Relaxed surfaces of IAs26La27 (Pm-3m)

Miller indices refer to the conventional cell with roughly a = 11.2 Å. A slab's termination, or an adsorbate's site, needn't be the most stable one. Unless it was free, the lattice is the bulk crystal's, which may come from another functional.

A (110) slab (52 As, 2 I and 54 La atoms), relaxed in r2SCAN+rVV10 with the first 36 atoms held:
108
Lattice="11.2035 0 0 0 15.8441 0 0 0 28.8927" pbc="T T F"
La 1.863 0 13.151
La 5.602 0 13.151
La 9.341 0 13.151
As 0 2.626 13.151
As 3.743 2.628 13.151
As 7.46 2.628 13.151
La 1.969 5.138 13.151
La 9.235 5.138 13.151
La 5.602 5.303 13.151
I 0 7.922 13.151
As 3.665 7.922 13.151
As 7.539 7.922 13.151
La 5.602 10.541 13.151
La 1.969 10.706 13.151
La 9.235 10.706 13.151
As 0 13.218 13.151
As 3.743 13.216 13.151
As 7.46 13.216 13.151
As 0 5.331 15.742
As 0 10.514 15.742
As 0 0 15.777
As 3.743 0 15.779
As 7.46 0 15.779
La 5.602 2.644 15.794
La 1.852 2.651 15.802
La 9.351 2.651 15.802
As 3.745 5.274 15.799
As 7.459 5.274 15.799
La 5.602 7.922 15.77
As 3.745 10.57 15.799
As 7.459 10.57 15.799
La 1.852 13.193 15.802
La 5.602 13.2 15.794
La 9.351 13.193 15.802
La 1.969 7.922 15.934
La 9.235 7.922 15.934
As 0 7.922 7.725
As 3.658 7.922 7.714
As 7.546 7.922 7.714
As 0 2.525 7.768
As 3.766 2.622 7.798
As 7.437 2.622 7.798
As 3.766 13.222 7.798
As 7.437 13.222 7.798
As 0 13.319 7.768
La 1.892 0 7.876
La 9.312 0 7.876
La 1.87 4.995 7.988
La 9.333 4.995 7.988
La 5.602 5.625 7.952
La 5.602 10.219 7.952
La 1.87 10.85 7.988
La 9.333 10.85 7.988
La 5.602 0 8.095
La 1.945 7.922 10.198
La 9.259 7.922 10.198
As 0 0 10.449
La 5.602 2.818 10.433
La 5.602 13.026 10.433
As 3.74 0 10.491
As 7.464 0 10.491
As 0 5.248 10.504
As 3.738 5.318 10.459
As 7.465 5.318 10.459
As 3.738 10.526 10.459
As 7.465 10.526 10.459
As 0 10.596 10.504
La 1.87 2.493 10.575
La 9.333 2.493 10.575
La 1.87 13.351 10.575
La 9.333 13.351 10.575
La 5.602 7.922 10.786
La 5.602 0 18.168
La 1.858 5.28 18.319
La 9.346 5.28 18.319
La 1.858 10.564 18.319
La 9.346 10.564 18.319
La 1.981 0 18.432
La 9.223 0 18.432
As 0 7.922 18.441
As 3.727 2.633 18.463
As 7.477 2.633 18.463
La 5.602 5.177 18.523
As 3.747 7.922 18.454
As 7.457 7.922 18.454
La 5.602 10.667 18.523
As 3.727 13.211 18.463
As 7.477 13.211 18.463
As 0 2.559 18.626
As 0 13.286 18.626
La 5.602 2.248 20.923
La 1.881 7.922 20.914
La 5.602 7.922 20.936
La 9.323 7.922 20.914
La 5.602 13.596 20.923
La 1.959 3.01 21.019
La 9.244 3.01 21.019
La 1.959 12.834 21.019
La 9.244 12.834 21.019
As 3.612 0 21.093
As 7.591 0 21.093
As 3.783 5.323 21.144
As 7.42 5.323 21.144
As 0 5.386 21.117
As 0 10.458 21.117
As 3.783 10.521 21.144
As 7.42 10.521 21.144
I 0 0 22.082

A (110) slab (52 As, 2 I and 54 La atoms), relaxed in r2SCAN+rVV10 with the first 54 atoms held:
108
Lattice="11.2035 0 0 0 15.8441 0 0 0 31.4841" pbc="T T F"
La 1.863 0 13.151
La 5.602 0 13.151
La 9.341 0 13.151
As 0 2.626 13.151
As 3.743 2.628 13.151
As 7.46 2.628 13.151
La 1.969 5.138 13.151
La 9.235 5.138 13.151
La 5.602 5.303 13.151
I 0 7.922 13.151
As 3.665 7.922 13.151
As 7.539 7.922 13.151
La 5.602 10.541 13.151
La 1.969 10.706 13.151
La 9.235 10.706 13.151
As 0 13.218 13.151
As 3.743 13.216 13.151
As 7.46 13.216 13.151
As 0 5.331 15.742
As 0 10.514 15.742
As 0 0 15.777
As 3.743 0 15.779
As 7.46 0 15.779
La 5.602 2.644 15.794
La 1.852 2.651 15.802
La 9.351 2.651 15.802
As 3.745 5.274 15.799
As 7.459 5.274 15.799
La 5.602 7.922 15.77
As 3.745 10.57 15.799
As 7.459 10.57 15.799
La 1.852 13.193 15.802
La 5.602 13.2 15.794
La 9.351 13.193 15.802
La 1.969 7.922 15.934
La 9.235 7.922 15.934
La 1.969 0 18.289
La 9.235 0 18.289
As 3.745 2.648 18.425
As 7.459 2.648 18.425
La 1.852 5.271 18.421
La 5.602 5.278 18.429
La 9.351 5.271 18.421
As 0 7.922 18.447
As 3.743 7.922 18.445
As 7.46 7.922 18.445
La 1.852 10.573 18.421
La 5.602 10.566 18.429
La 9.351 10.573 18.421
As 3.745 13.196 18.425
As 7.459 13.196 18.425
La 5.602 0 18.453
As 0 2.591 18.481
As 0 13.253 18.481
As 3.444 2.657 7.698
As 7.76 2.657 7.698
As 3.813 7.988 7.833
As 7.39 7.988 7.833
As 0 8.097 7.752
As 0 13.068 7.75
As 3.827 13.113 7.777
As 7.376 13.113 7.777
La 1.886 10.634 7.907
La 9.318 10.634 7.907
La 2.025 15.318 7.881
La 9.178 15.318 7.881
La 5.602 0.444 8.033
La 5.602 4.853 7.964
La 1.987 5.769 7.973
La 9.217 5.769 7.973
La 5.602 10.501 8.122
As 0 0.105 10.17
As 0 5.192 10.284
As 3.741 0.016 10.448
As 7.463 0.016 10.448
La 5.602 13.323 10.417
La 1.985 2.579 10.457
La 9.219 2.579 10.457
As 3.743 5.241 10.452
As 7.46 5.241 10.452
La 5.602 7.703 10.464
La 1.998 8.115 10.496
La 9.205 8.115 10.496
As 0 10.548 10.503
As 3.735 10.608 10.498
As 7.469 10.608 10.498
La 1.861 13.157 10.618
La 9.342 13.157 10.618
La 5.602 2.691 10.799
La 5.602 2.536 20.881
La 5.602 7.852 20.944
La 5.602 13.406 20.904
La 1.919 8.082 20.964
La 9.284 8.082 20.964
La 1.934 12.888 21.032
La 9.27 12.888 21.032
As 3.563 0 21.067
As 7.64 0 21.067
La 1.997 2.803 21.099
La 9.206 2.803 21.099
As 3.77 5.311 21.101
As 7.433 5.311 21.101
As 0 5.555 21.082
As 0 10.493 21.112
As 3.812 10.538 21.147
As 7.392 10.538 21.147
As 0 3.926 22.874
I 0 14.657 22.912

A (111) slab (52 As, 2 I and 54 La atoms), relaxed in r2SCAN+rVV10 with the first 45 atoms held:
108
Lattice="15.8441 0 0 7.9221 13.7214 0 0 0 28.5938" pbc="T T F"
As 0 0 12.129
I 7.922 4.574 12.144
As 13.218 4.574 12.144
As 18.47 4.574 12.144
As 10.57 9.16 12.144
As 21.118 9.16 12.144
As 13.196 13.709 12.144
As 18.492 13.709 12.144
As 15.844 9.148 12.16
La 2.651 1.531 13.24
La 13.193 1.531 13.24
La 15.844 6.095 13.22
La 7.922 10.66 13.24
La 13.2 10.674 13.22
La 18.488 10.674 13.22
La 7.922 1.359 13.281
La 5.138 6.181 13.281
La 10.706 6.181 13.281
As 5.331 3.078 14.26
As 10.514 3.078 14.26
As 15.844 3.058 14.288
As 7.922 7.566 14.26
As 13.216 7.63 14.305
As 18.472 7.63 14.305
As 10.57 12.193 14.288
As 15.844 12.182 14.305
As 21.118 12.193 14.288
La 0 0 15.203
La 5.271 0.019 15.378
La 10.573 0.019 15.378
La 2.651 4.555 15.378
La 13.193 4.555 15.378
La 5.303 9.148 15.378
La 10.541 9.148 15.378
La 15.844 9.148 15.378
La 7.922 4.574 15.554
As 2.591 1.496 16.497
As 7.922 1.516 16.468
As 13.253 1.496 16.497
As 5.274 6.103 16.468
As 10.57 6.103 16.468
As 15.844 6.113 16.451
As 7.922 10.729 16.497
As 13.216 10.665 16.451
As 18.472 10.665 16.451
As 10.722 3.139 7.693
As 8.079 7.715 7.693
As 21.284 12.289 7.677
La 11.185 0.344 8.448
La 5.891 9.514 8.448
La 8.541 4.931 8.484
La 12.942 4.45 9.014
La 10.325 8.983 9.014
La 23.504 13.57 9.027
La 18.425 4.588 9.263
La 15.782 9.112 9.269
La 13.186 13.662 9.263
As 2.648 1.529 9.59
As 15.791 6.078 9.552
As 13.159 10.636 9.552
As 18.375 10.609 9.703
As 7.812 1.491 9.812
As 5.197 6.02 9.812
As 13.34 1.602 10.009
As 8.058 10.752 10.009
As 10.672 6.161 10.066
La 10.529 2.79 11.064
La 7.681 7.724 11.064
La 18.74 7.815 11.121
La 20.886 12.058 11.067
La 16.138 12.322 11.121
La 5.273 3.045 11.192
La 15.782 3.009 11.348
La 13.165 7.601 11.333
La 10.497 12.163 11.348
La 5.383 3.108 17.254
La 18.447 7.615 17.356
La 15.819 12.168 17.356
La 21.085 12.173 17.357
La 15.648 3.23 17.572
La 10.856 3.312 17.643
La 12.89 7.442 17.578
La 8.296 7.746 17.643
La 10.621 11.937 17.572
As 7.939 4.584 18.6
As 20.933 9.048 18.57
As 18.303 13.605 18.57
As 13.231 4.587 18.721
As 10.587 9.165 18.721
As 5.666 0.208 18.785
As 3.013 4.803 18.785
As 16.082 9.285 18.911
I 0.098 0.056 19.278
La 2.929 1.691 19.482
La 8.305 1.798 19.611
La 5.709 6.293 19.611
La 18.732 10.815 19.653
La 15.455 6.422 19.85
La 13.289 10.174 19.85
La 12.587 1.154 20.021
La 7.293 10.324 20.021
As 17.031 3.907 20.224
As 11.899 12.796 20.224
La 10.456 6.037 20.409
As 10.58 3.042 20.879
As 13.014 7.514 20.899
As 7.924 7.641 20.879
As 20.984 12.115 20.87
